Relaxed surfaces of Pb4AsP3 (P-3)

Miller indices refer to the conventional cell with roughly a = 9.1 Å, c = 6.5 Å. A slab's termination, or an adsorbate's site, needn't be the most stable one. Unless it was free, the lattice is the bulk crystal's, which may come from another functional.

A (0001) slab (4 As, 12 P and 16 Pb atoms), relaxed in r2SCAN+rVV10:
32
Lattice="9.1444 0 0 -4.5722 7.9193 0 0 0 24.6237" pbc="T T F"
Pb 2.408 1.314 7.201
Pb 6.802 1.428 7.201
Pb 4.506 5.176 7.201
Pb 0 5.28 7.203
As 0 0 7.844
P -1.378 3.458 8.729
P 2.267 4.997 8.729
P -0.889 7.384 8.729
P 5.461 0.529 9.403
P 2.3 2.926 9.403
P 5.956 4.465 9.403
As 0 0 10.254
Pb 4.572 2.64 10.934
Pb 0.072 2.719 10.939
Pb -2.254 6.498 10.939
Pb 2.182 6.622 10.939
Pb 2.391 1.297 13.685
Pb 6.826 1.422 13.685
Pb 4.5 5.201 13.685
Pb 0 5.28 13.69
As 0 0 14.37
P -1.384 3.455 15.221
P 2.272 4.994 15.221
P -0.889 7.39 15.221
P 5.461 0.536 15.894
P 2.306 2.922 15.894
P 5.95 4.461 15.894
As 0 0 16.78
Pb 4.572 2.64 17.421
Pb 0.066 2.743 17.423
Pb -2.23 6.491 17.423
Pb 2.164 6.605 17.423
